Relaxed structures: P21/m HfSe3(001) on Pnma CaTiO3(010)

3 cells of HfSe3(001) on 2 of CaTiO3(010), with [100] along [001]; the film is strained by −0.3% and −2.5% in the plane and +1.7% along its normal. The learned potential PET-MAD placed the film on the substrate, for up to three pairs of terminations. DFT then relaxed up to 6 Å on each side of the interface, with the rest of the substrate held and the rest of the film rigid, and the same atoms of each slab alone.

The interface (20 Ca, 18 Hf, 60 O, 54 Se and 20 Ti atoms), relaxed in r2SCAN+rVV10:
172
Lattice="5.3625 0 0 0 10.8882 0 0 0 60.48" pbc="T T F"
O 3.849 1.16 7.467
O 4.197 3.883 7.464
O 3.849 6.605 7.467
O 4.197 9.327 7.464
Ti 5.262 0.09 7.822
Ti 2.783 2.813 7.823
Ti 5.262 5.534 7.822
Ti 2.783 8.257 7.823
O 1.206 1.425 7.988
O 1.479 4.148 7.99
O 1.206 6.869 7.988
O 1.479 9.592 7.99
Ca 2.592 0.178 9.491
Ca 0.092 2.899 9.492
Ca 2.592 5.622 9.491
Ca 0.092 8.343 9.492
O 3.115 2.633 9.628
O 4.931 5.353 9.628
O 3.115 8.077 9.628
O 4.931 10.797 9.628
O 1.131 1.59 11.204
O 1.552 4.312 11.205
O 1.131 7.034 11.204
O 1.552 9.756 11.205
Ti 2.668 2.653 11.543
Ti 0.013 5.375 11.545
Ti 2.668 8.098 11.543
Ti 0.013 10.819 11.545
O 3.813 1.172 11.847
O 4.233 3.894 11.847
O 3.813 6.616 11.847
O 4.233 9.338 11.847
O 0.408 0.099 13.414
Ca 5.319 2.497 13.414
O 2.273 2.821 13.414
Ca 2.725 5.219 13.414
O 0.408 5.543 13.414
Ca 5.319 7.941 13.414
O 2.273 8.265 13.414
Ca 2.725 10.663 13.414
O 3.803 1.143 15.015
O 4.24 3.865 15.015
O 3.803 6.587 15.015
O 4.24 9.309 15.015
Ti 0 0 15.319
Ti 2.681 2.722 15.319
Ti 0 5.444 15.319
Ti 2.681 8.166 15.319
O 1.122 1.579 15.623
O 1.559 4.302 15.623
O 1.122 7.024 15.623
O 1.559 9.746 15.623
Ca 2.637 0.225 17.224
O 3.089 2.623 17.224
Ca 0.044 2.947 17.224
O 4.954 5.345 17.224
Ca 2.637 5.669 17.224
O 3.089 8.067 17.224
Ca 0.044 8.391 17.224
O 4.954 10.789 17.224
O 1.122 1.579 18.825
O 1.559 4.302 18.825
O 1.122 7.024 18.825
O 1.559 9.746 18.825
Ti 0 0 19.129
Ti 2.681 2.722 19.129
Ti 0 5.444 19.129
Ti 2.681 8.166 19.129
O 3.803 1.143 19.433
O 4.24 3.865 19.433
O 3.803 6.587 19.433
O 4.24 9.309 19.433
O 0.395 0.098 21.024
Ca 5.331 2.49 20.996
O 2.279 2.811 21.015
Ca 2.709 5.216 20.987
O 0.402 5.546 21.007
Ca 5.332 7.947 20.994
O 2.28 8.276 21.017
Ca 2.711 10.666 21.001
O 4.269 3.818 22.641
O 3.764 6.535 22.633
O 3.768 1.097 22.668
O 4.273 9.256 22.66
Ti 5.355 0.05 22.996
Ti 2.686 2.783 22.97
Ti 5.356 5.508 22.96
Ti 2.683 8.219 22.979
O 1.091 1.603 23.235
O 1.583 4.328 23.189
O 1.079 7.06 23.197
O 1.595 9.776 23.24
Ca 5.295 3.01 24.637
Ca 2.757 5.684 24.62
Ca 5.285 8.424 24.646
Ca 2.742 0.301 24.651
O 3.04 2.641 24.819
O 5.009 5.322 24.801
O 3.039 7.99 24.815
O 4.981 10.748 24.833
Se 1.357 1.591 27.65
Se 1.375 5.22 27.636
Se 1.357 8.848 27.671
Se 3.744 1.574 27.81
Se 3.775 5.195 27.844
Se 3.732 8.828 27.799
Hf 2.508 3.392 29.371
Hf 2.51 7.024 29.372
Hf 2.505 10.651 29.372
Se 5.196 3.392 30.347
Se 5.196 7.025 30.348
Se 5.192 10.652 30.346
Se 2.507 1.579 31.365
Se 2.507 5.208 31.363
Se 2.508 8.839 31.366
Hf 5.193 1.577 32.335
Hf 5.193 5.207 32.335
Hf 5.193 8.836 32.335
Se 4.013 3.324 33.989
Se 1.003 3.471 33.987
Se 4.013 6.953 33.989
Se 1.003 7.101 33.987
Se 4.013 10.582 33.989
Se 1.003 10.73 33.987
Se 0.099 1.493 37.303
Se 2.447 1.668 37.288
Se 0.099 5.123 37.303
Se 2.447 5.298 37.288
Se 0.099 8.752 37.303
Se 2.447 8.927 37.288
Hf 1.277 3.397 38.954
Hf 1.277 7.026 38.954
Hf 1.277 10.655 38.954
Se 3.961 3.396 39.919
Se 3.961 7.025 39.919
Se 3.961 10.655 39.919
Se 1.282 1.58 40.939
Se 1.282 5.21 40.939
Se 1.282 8.839 40.939
Hf 3.965 1.577 41.908
Hf 3.965 5.207 41.908
Hf 3.965 8.836 41.908
Se 2.785 3.324 43.562
Se 5.138 3.471 43.56
Se 2.785 6.953 43.562
Se 5.138 7.101 43.56
Se 2.785 10.582 43.562
Se 5.138 10.73 43.56
Se 4.234 1.493 46.876
Se 1.22 1.668 46.861
Se 4.234 5.123 46.876
Se 1.22 5.298 46.861
Se 4.234 8.752 46.876
Se 1.22 8.927 46.861
Hf 0.049 3.397 48.527
Hf 0.049 7.026 48.527
Hf 0.049 10.655 48.527
Se 2.73 3.398 49.494
Se 2.73 7.028 49.494
Se 2.73 10.657 49.494
Se 0.053 1.581 50.511
Se 0.053 5.211 50.511
Se 0.053 8.84 50.511
Hf 2.731 1.583 51.49
Hf 2.731 5.213 51.49
Hf 2.731 8.842 51.49
Se 1.549 3.409 53.129
Se 3.914 3.388 53.123
Se 1.549 7.038 53.129
Se 3.914 7.018 53.123
Se 3.914 10.647 53.123
Se 1.549 10.668 53.129

The strained slab of P21/m HfSe3(001) alone (18 Hf and 54 Se atoms), relaxed in r2SCAN+rVV10:
72
Lattice="5.3625 0 0 0 10.8882 0 0 0 38.4" pbc="T T F"
Se 1.322 1.588 6.498
Se 3.688 1.568 6.502
Se 1.322 5.217 6.498
Se 3.688 5.197 6.502
Se 1.322 8.847 6.498
Se 3.688 8.826 6.502
Hf 2.503 3.392 8.143
Hf 2.503 7.022 8.143
Hf 2.503 10.651 8.143
Se 5.185 3.392 9.117
Se 5.185 7.021 9.117
Se 5.185 10.651 9.117
Se 2.504 1.577 10.134
Se 2.504 5.207 10.134
Se 2.504 8.836 10.134
Hf 5.186 1.576 11.106
Hf 5.186 5.205 11.106
Hf 5.186 8.834 11.106
Se 4.006 3.322 12.76
Se 0.996 3.469 12.758
Se 4.006 6.951 12.76
Se 0.996 7.099 12.758
Se 4.006 10.581 12.76
Se 0.996 10.728 12.758
Se 0.092 1.491 16.073
Se 2.441 1.666 16.059
Se 0.092 5.121 16.073
Se 2.441 5.296 16.059
Se 0.092 8.75 16.073
Se 2.441 8.925 16.059
Hf 1.27 3.395 17.725
Hf 1.27 7.024 17.725
Hf 1.27 10.653 17.725
Se 3.954 3.394 18.69
Se 3.954 7.023 18.69
Se 3.954 10.653 18.69
Se 1.275 1.578 19.71
Se 1.275 5.208 19.71
Se 1.275 8.837 19.71
Hf 3.958 1.576 20.679
Hf 3.958 5.205 20.679
Hf 3.958 8.834 20.679
Se 2.778 3.322 22.333
Se 5.131 3.469 22.331
Se 2.778 6.951 22.333
Se 5.131 7.099 22.331
Se 2.778 10.581 22.333
Se 5.131 10.728 22.331
Se 4.227 1.491 25.646
Se 1.213 1.666 25.632
Se 4.227 5.121 25.646
Se 1.213 5.296 25.632
Se 4.227 8.75 25.646
Se 1.213 8.925 25.632
Hf 0.043 3.395 27.298
Hf 0.043 7.024 27.298
Hf 0.043 10.653 27.298
Se 2.724 3.396 28.265
Se 2.724 7.026 28.265
Se 2.724 10.655 28.265
Se 0.046 1.579 29.282
Se 0.046 5.209 29.282
Se 0.046 8.838 29.282
Hf 2.724 1.581 30.26
Hf 2.724 5.211 30.26
Hf 2.724 8.84 30.26
Se 1.542 3.407 31.899
Se 3.907 3.386 31.894
Se 1.542 7.036 31.899
Se 3.907 7.016 31.894
Se 3.907 10.645 31.894
Se 1.542 10.666 31.899

The interface (20 Ca, 18 Hf, 60 O, 54 Se and 20 Ti atoms), relaxed in r2SCAN+rVV10:
172
Lattice="5.3625 0 0 0 10.8882 0 0 0 60.48" pbc="T T F"
O 3.027 2.587 7.523
O 5.021 5.307 7.523
O 3.027 8.031 7.523
O 5.021 10.751 7.523
Ca 2.774 0.259 7.732
Ca 5.277 2.984 7.733
Ca 2.774 5.703 7.732
Ca 5.277 8.428 7.733
O 1.096 1.595 9.139
O 1.587 4.319 9.139
O 1.096 7.04 9.139
O 1.587 9.763 9.139
Ti 0.003 0.055 9.375
Ti 2.682 2.776 9.374
Ti 0.003 5.499 9.375
Ti 2.682 8.22 9.374
O 3.775 1.091 9.687
O 4.27 3.814 9.686
O 3.775 6.536 9.687
O 4.27 9.259 9.686
O 0.396 0.098 11.334
O 2.286 2.821 11.334
O 0.396 5.543 11.334
O 2.286 8.265 11.334
Ca 5.337 2.506 11.359
Ca 2.708 5.226 11.36
Ca 5.337 7.95 11.359
Ca 2.708 10.671 11.36
O 3.803 1.143 12.917
O 4.24 3.865 12.917
O 3.803 6.587 12.917
O 4.24 9.309 12.917
Ti 0 0 13.221
Ti 2.681 2.722 13.221
Ti 0 5.444 13.221
Ti 2.681 8.166 13.221
O 1.122 1.579 13.525
O 1.559 4.302 13.525
O 1.122 7.024 13.525
O 1.559 9.746 13.525
Ca 2.637 0.225 15.126
O 3.089 2.623 15.126
Ca 0.044 2.947 15.126
O 4.954 5.345 15.126
Ca 2.637 5.669 15.126
O 3.089 8.067 15.126
Ca 0.044 8.391 15.126
O 4.954 10.789 15.126
O 1.122 1.579 16.727
O 1.559 4.302 16.727
O 1.122 7.024 16.727
O 1.559 9.746 16.727
Ti 0 0 17.031
Ti 2.681 2.722 17.031
Ti 0 5.444 17.031
Ti 2.681 8.166 17.031
O 3.803 1.143 17.335
O 4.24 3.865 17.335
O 3.803 6.587 17.335
O 4.24 9.309 17.335
O 0.408 0.099 18.936
Ca 5.319 2.497 18.936
O 2.273 2.821 18.936
Ca 2.725 5.219 18.936
O 0.408 5.543 18.936
Ca 5.319 7.941 18.936
O 2.273 8.265 18.936
Ca 2.725 10.663 18.936
O 3.812 1.177 20.507
O 4.232 3.9 20.503
O 3.813 6.618 20.5
O 4.234 9.339 20.503
Ti 2.666 2.657 20.816
Ti 0.01 5.376 20.819
Ti 2.667 8.092 20.813
Ti 0.018 10.816 20.804
O 1.124 7.039 21.148
O 1.56 9.761 21.145
O 1.131 1.598 21.153
O 1.551 4.321 21.155
O 3.108 2.668 22.736
O 4.935 5.362 22.75
O 3.106 8.056 22.728
O 4.939 10.803 22.707
Ca 2.606 0.189 22.847
Ca 0.085 2.908 22.875
Ca 2.591 5.61 22.883
Ca 0.084 8.332 22.858
O 1.214 1.428 24.346
O 1.484 9.605 24.336
O 1.467 4.149 24.395
O 1.203 6.881 24.387
Ti 5.28 0.081 24.503
Ti 2.776 8.258 24.538
Ti 2.771 2.808 24.554
Ti 5.266 5.539 24.576
O 3.858 1.147 24.834
O 4.215 9.325 24.828
O 4.183 3.881 24.92
O 3.842 6.616 24.91
Se 2.482 1.879 27.548
Se 0.226 5.474 27.527
Se 2.482 9.05 27.531
Se 0.12 1.829 27.68
Se 2.583 5.452 27.723
Se 0.12 9.105 27.707
Hf 1.359 0.023 29.25
Hf 1.336 3.65 29.266
Hf 1.35 7.278 29.265
Se 4.03 0.021 30.225
Se 4.025 3.65 30.235
Se 4.03 7.279 30.235
Se 1.357 9.1 31.249
Se 1.353 1.829 31.25
Se 1.337 5.465 31.258
Hf 4.03 1.833 32.219
Hf 4.03 5.463 32.219
Hf 4.03 9.092 32.219
Se 5.203 0.098 33.871
Se 2.851 3.579 33.873
Se 5.203 3.727 33.871
Se 2.851 7.209 33.873
Se 5.203 7.356 33.871
Se 2.851 10.838 33.873
Se 4.299 1.749 37.187
Se 1.285 1.924 37.173
Se 4.299 5.378 37.187
Se 1.285 5.553 37.173
Se 4.299 9.008 37.187
Se 1.285 9.183 37.173
Hf 0.115 0.023 38.838
Hf 0.115 3.652 38.838
Hf 0.115 7.282 38.838
Se 2.798 0.022 39.803
Se 2.798 3.652 39.803
Se 2.798 7.281 39.803
Se 0.12 1.836 40.823
Se 0.12 5.466 40.823
Se 0.12 9.095 40.823
Hf 2.803 1.833 41.792
Hf 2.803 5.463 41.792
Hf 2.803 9.092 41.792
Se 3.976 0.098 43.444
Se 1.623 3.579 43.446
Se 3.976 3.727 43.444
Se 1.623 7.209 43.446
Se 3.976 7.356 43.444
Se 1.623 10.838 43.446
Se 0.057 1.924 46.746
Se 0.057 5.553 46.746
Se 0.057 9.183 46.746
Se 3.071 1.749 46.76
Se 3.071 5.378 46.76
Se 3.071 9.008 46.76
Hf 4.25 0.023 48.411
Hf 4.25 3.652 48.411
Hf 4.25 7.282 48.411
Se 1.568 0.025 49.378
Se 1.568 3.654 49.378
Se 1.568 7.283 49.378
Se 4.253 1.837 50.395
Se 4.253 5.466 50.395
Se 4.253 9.096 50.395
Hf 1.568 1.839 51.374
Hf 1.568 5.468 51.374
Hf 1.568 9.098 51.374
Se 0.387 0.035 53.013
Se 2.752 0.014 53.007
Se 2.752 3.644 53.007
Se 0.387 3.665 53.013
Se 0.387 7.294 53.013
Se 2.752 7.273 53.007
